Relaxed point defects in ZrY2N3 (P63/mmc)

Each is one defect in a periodic cell, named by the atoms that it adds and removes. Nearby atoms may have rearranged, and its site needn't be the most stable one. Unless it was free, the lattice is the bulk crystal's, which may come from another functional.

O in place of one N atom (N53OY36Zr18, net moment 7.6 μB), relaxed in r2SCAN:
108
Lattice="-10.0449 0 0 5.0224 -8.6991 0 0 0 16.8798" pbc="T T T"
N -3.358 -5.817 0
N 0 -5.799 0
N 3.358 -5.817 0
N -5.022 -2.9 0
N -1.664 -2.882 0
N 1.664 -2.882 0
N -6.717 0 0
N -3.328 0 0
O 0 0 0
Y -1.674 -6.766 1.431
Y 1.674 -6.766 1.431
Y -6.697 -3.866 1.43
Y -3.348 -3.866 1.43
Y 0 -3.867 1.431
Y -5.022 -0.966 1.43
Y -5.022 -6.741 1.457
Y -8.349 -0.979 1.457
Y -1.696 -0.979 1.457
N -3.357 -7.737 2.851
N 0 -7.734 2.862
N 3.357 -7.737 2.851
N -5.022 -4.842 2.851
N -1.675 -4.832 2.862
N 1.675 -4.832 2.862
N -6.704 -1.929 2.851
N -3.341 -1.929 2.851
N 0 -1.923 2.851
Zr -1.671 -8.697 4.222
Zr 1.671 -8.697 4.222
Zr -3.345 -5.798 4.222
Zr 0 -5.799 4.219
Zr 3.345 -5.798 4.222
Zr -5.022 -2.9 4.218
Zr -1.674 -2.904 4.222
Zr 1.674 -2.904 4.222
Zr 0 0 4.219
N -3.348 -7.733 5.568
N 0 -7.734 5.574
N 3.348 -7.733 5.568
N -5.022 -4.832 5.568
N -1.675 -4.832 5.574
N 1.675 -4.832 5.574
N -6.696 -1.933 5.568
N -3.349 -1.933 5.568
N 0 -1.933 5.568
Y -5.022 -6.766 7.01
Y -1.674 -6.766 7.012
Y 1.674 -6.766 7.012
Y -6.696 -3.866 7.01
Y -3.348 -3.866 7.01
Y 0 -3.866 7.012
Y -8.371 -0.966 7.01
Y -5.022 -0.967 7.01
Y -1.674 -0.966 7.01
N -3.348 -5.8 8.44
N 0 -5.799 8.441
N 3.348 -5.8 8.44
N -5.022 -2.9 8.439
N -1.674 -2.9 8.44
N 1.674 -2.9 8.44
N -6.697 0 8.44
N -3.348 0 8.44
N 0 0 8.44
Y -3.348 -7.733 9.87
Y 0 -7.732 9.87
Y 3.348 -7.733 9.87
Y -5.022 -4.833 9.868
Y -1.674 -4.833 9.87
Y 1.674 -4.833 9.87
Y -6.697 -1.933 9.868
Y -3.348 -1.933 9.868
Y 0 -1.933 9.87
N -5.022 -6.766 11.311
N -1.674 -6.766 11.312
N 1.674 -6.766 11.312
N -6.697 -3.867 11.306
N -3.347 -3.867 11.306
N 0 -3.867 11.312
N -8.371 -0.967 11.311
N -5.022 -0.966 11.306
N -1.674 -0.967 11.311
Zr -6.696 -5.796 12.658
Zr -3.349 -5.796 12.658
Zr 0 -5.799 12.662
Zr -8.367 -2.901 12.658
Zr -5.022 -2.9 12.66
Zr -1.678 -2.901 12.658
Zr -6.694 -0.002 12.658
Zr -3.351 -0.002 12.658
Zr 0 0 12.661
N -5.022 -6.776 14.029
N -1.682 -6.77 14.029
N 1.682 -6.77 14.029
N -6.697 -3.867 14.018
N -3.347 -3.867 14.018
N 0 -3.857 14.029
N -8.379 -0.962 14.029
N -5.022 -0.966 14.018
N -1.666 -0.962 14.029
Y -3.327 -7.72 15.423
Y 0 -7.733 15.45
Y 3.327 -7.72 15.423
Y -5.022 -4.833 15.449
Y -1.674 -4.833 15.45
Y 1.674 -4.833 15.45
Y 0 -1.958 15.423
Y -6.696 -1.933 15.449
Y -3.349 -1.933 15.449
